Relaxed structures from a DFT study of the aqueous cleavage of the Si-O bond of SiF3-OSiH3 (a cluster model of SiO2) by HF with H3PO4; 3 further explicit waters, its parts already together

They can include metastable forms and fragments. Learned potentials proposed many of the starting structures.

The reactants' complex (4 F, 13 H, 8 O, 1 P and 2 Si atoms, singlet), relaxed in B3LYP-D4 in a continuum of water:
28
pbc="F F F"
F -0.9 1.531 1.899
Si 0.638 1.67 2.266
F 1.422 2.45 1.127
F 0.615 2.747 3.452
O 1.336 0.382 2.872
Si 1.721 -1.228 2.676
F -1.007 2.69 -1.397
O 1.31 -1.259 -1.858
P 1.306 0.116 -1.065
O 0.785 1.22 -1.959
O 2.85 0.333 -0.75
O 0.609 -0.037 0.263
O -1.756 -0.935 0.078
O -1.192 -2.265 -2.142
O -3.053 1.175 -0.496
H 2.231 -1.653 4
H 0.515 -2.01 2.341
H 2.785 -1.391 1.668
H -0.798 -0.573 0.229
H -2.361 1.778 -0.853
H -0.22 2.048 -1.618
H 3.388 0.62 -1.508
H -1.674 -1.498 -0.75
H -2.334 -0.11 -0.168
H -1.675 -1.991 -2.94
H 0.406 -1.638 -2.034
H -3.7 1.065 -1.211
H -1.249 -3.235 -2.123

The products' complex (4 F, 13 H, 8 O, 1 P and 2 Si atoms, singlet), relaxed in B3LYP-D4 in a continuum of water:
28
pbc="F F F"
F -0.548 1.345 -2.361
Si -1.224 -0.141 -2.5
F -2.753 0.542 -2.512
F -1.419 -0.707 -4.009
O -0.732 0.934 1.923
Si -2.128 0.259 2.509
F 0.344 -0.82 -2.468
O 2.398 1.725 0.27
P 2.512 0.187 0.316
O 1.456 -0.48 1.152
O 3.977 -0.004 0.859
O 2.564 -0.415 -1.135
O 0.102 2.684 0.04
O -0.046 -2.337 0.378
O -1.592 -1.074 -1.163
H -2.83 -0.533 1.467
H -1.836 -0.625 3.665
H -2.984 1.39 2.93
H 1.694 -0.55 -1.596
H 1.43 2.144 0.157
H 0.049 0.366 1.712
H 4.271 -0.927 0.958
H -0.23 2.367 -0.82
H -0.382 2.148 0.717
H 0.439 -3.029 -0.107
H 0.635 -1.621 0.699
H -0.685 -1.86 -0.287
H -2.483 -0.967 -0.793

An intermediate (4 F, 13 H, 8 O, 1 P and 2 Si atoms, singlet), relaxed in B3LYP-D4 in a continuum of water:
28
pbc="F F F"
F -1.106 -2.905 -1.277
Si -0.164 -1.555 -1.003
F 1.07 -2.475 -0.346
F 0.499 -1.608 -2.554
O -0.849 -1.414 0.716
Si -0.224 -2.179 2.098
F -1.428 -0.541 -1.515
O 1.246 2.188 0.488
P 0.843 1.426 -0.795
O 1.892 1.877 -1.832
O 0.834 -0.078 -0.625
O -0.59 1.92 -1.209
O -2.359 0.518 1.244
O 2.174 0.21 -3.71
O -0.478 2.168 2.409
H 1.139 -1.691 2.383
H -1.149 -1.776 3.178
H -0.256 -3.639 1.895
H -1.19 1.163 -1.418
H 0.575 2.192 1.256
H 2.046 1.22 -2.63
H -0.123 1.769 3.222
H -1.516 -0.622 0.903
H -3.048 0.277 1.883
H 1.625 -0.534 -3.376
H 3.079 -0.137 -3.758
H -1.774 1.163 1.71
H -0.767 3.061 2.664

An intermediate (4 F, 13 H, 8 O, 1 P and 2 Si atoms, singlet), relaxed in B3LYP-D4 in a continuum of water:
28
pbc="F F F"
F 1.68 -1.983 0.614
Si 0.537 -1.766 1.768
F 0.886 -2.181 3.301
F 1.196 -0.217 2.077
O -0.926 -1.074 1.383
Si -2.351 -1.79 0.855
F -0.046 -3.317 1.466
O -2.122 3.315 -0.269
P -1.06 2.152 -0.155
O -1.284 1.557 1.28
O 0.287 2.757 -0.37
O -1.428 1.027 -1.16
O 0.259 0.355 -2.909
O 2.291 1.411 0.337
O 2.532 -0.361 -1.521
H -2.142 -2.442 -0.455
H -3.321 -0.682 0.725
H -2.838 -2.764 1.855
H -0.725 0.758 -1.882
H -1.066 0.583 1.38
H 2.479 0.771 -0.435
H 1.488 2.005 0.04
H -0.064 -0.399 -3.427
H 1.088 0.044 -2.473
H 2.385 -1.162 -0.984
H 1.939 0.834 1.068
H 3.376 -0.492 -1.984
H -3.051 3.06 -0.126

An intermediate (4 F, 13 H, 8 O, 1 P and 2 Si atoms, singlet), relaxed in B3LYP-D4 in a continuum of water:
28
pbc="F F F"
F -1.861 1.577 -0.994
Si -1.666 -0.129 -1.023
F -3.192 -0.361 -0.35
F -2.313 -0.242 -2.565
O -0.948 -0.152 0.576
Si -1.74 -0.206 2.037
F -0.11 0.062 -1.701
O 2.006 2.197 0.332
P 2.419 0.784 0.094
O 1.538 -0.268 0.829
O 3.89 0.601 0.605
O 2.478 0.383 -1.43
O -0.293 3.131 0.292
O 0.872 -2.869 -0.24
O -1.417 -1.992 -1.073
H -2.476 -1.478 2.216
H -0.676 -0.117 3.065
H -2.663 0.941 2.195
H 1.573 0.204 -1.786
H 0.679 2.707 0.318
H 0.497 -0.182 0.708
H 4.297 -0.27 0.445
H -0.914 2.51 -0.203
H -0.621 3.208 1.207
H 1.348 -2.09 0.111
H -0.511 -2.349 -0.764
H 1.422 -3.196 -0.97
H -1.618 -2.401 -1.931

An intermediate (4 F, 13 H, 8 O, 1 P and 2 Si atoms, singlet), relaxed in B3LYP-D4 in a continuum of water:
28
pbc="F F F"
F -1.336 1.627 -1.524
Si -1.514 -0.042 -1.423
F -3.096 0.063 -0.896
F -1.952 -0.197 -3.012
O -1.057 0.068 0.396
Si -2.102 0.465 1.683
F 0.118 -0.292 -1.75
O 2.409 1.75 0.886
P 2.47 0.234 0.579
O 1.31 -0.554 1.106
O 3.859 -0.146 1.205
O 2.642 0.011 -0.974
O 0.34 3.025 0.158
O 0.337 -2.949 0.073
O -1.605 -1.884 -1.201
H -3.075 -0.625 1.882
H -1.199 0.585 2.847
H -2.761 1.749 1.384
H 1.777 -0.128 -1.428
H 1.56 2.261 0.572
H -0.097 -0.169 0.664
H 4.105 -1.087 1.147
H 0.575 3.853 -0.289
H -0.23 2.537 -0.474
H 0.96 -3.392 -0.523
H 0.833 -2.19 0.457
H -0.829 -2.346 -0.698
H -2.443 -2.229 -0.849
